Crystal record: NiSiS3 (C2/m)

NiSiS3 was built from PdSiS3 (C2/m; itself a constructed crystal) by replacing Pd by Ni.

We optimised the atoms and lattice with plane-wave r2SCAN+rVV10, keeping the symmetry. We then ran the hybrid HSE06 on the result. For comparison we relaxed it with rVV10.

Computing times, on virtual CPUs of a shared AMD EPYC server
Method | k-points | One run
r2SCAN+rVV10 | 10×10×4 | 2.1 min on 1 CPU
rVV10 | 10×10×4 | 80 s on 1 CPU
r2SCAN+rVV10 (second run) | 10×10×4 | 66 s on 1 CPU
HSE06 | 10×10×4 | 2.3 min on 8 CPUs
One run is the wall time to compute the 10-atom cell from scratch, at fixed geometry with those k-points, plus any analysis of its bands, orbitals and charges, which differs between methods.

The properties listed below are for a state with no moment on Ni. The formation energy's elemental references include the S8 molecule.

The crystal is monoclinic (C2/m). Its primitive cell in POSCAR format:
NiSiS3
1.0
-3.2931 0 0
1.6466 1.8847 -6.7091
0 -8.815 -0.1535
Si S Ni
2 6 2
Direct
0.5852 0.1704 0.7938
0.4148 0.8296 0.2062
0.8726 0.7453 0.0498
0.1274 0.2547 0.9502
0.6726 0.3451 0.6263
0.3274 0.6549 0.3737
0.5724 0.1448 0.2959
0.4276 0.8552 0.7041
0.8905 0.781 0.5346
0.1095 0.219 0.4654

Band gap (eV): r2SCAN+rVV10 gives 0.97, HSE06 gives 2.52, rVV10 gives 0.64
Formation energy (eV/atom): r2SCAN+rVV10 gives −0.689, rVV10 gives −0.618
Volume per atom (Å³): r2SCAN+rVV10 gives 19.57, rVV10 gives 20.01
Bulk modulus (GPa): rVV10 gives 31
Harmonic-mean electron mass (m_e): r2SCAN+rVV10 gives 0.714, HSE06 gives 0.695, rVV10 gives 0.618

In r2SCAN+rVV10 the gap is indirect; the valence edge is mainly Ni d; the conduction edge is mainly Ni d and S p.

At 0 K, r2SCAN+rVV10 finds no imaginary vibration at the zone centre.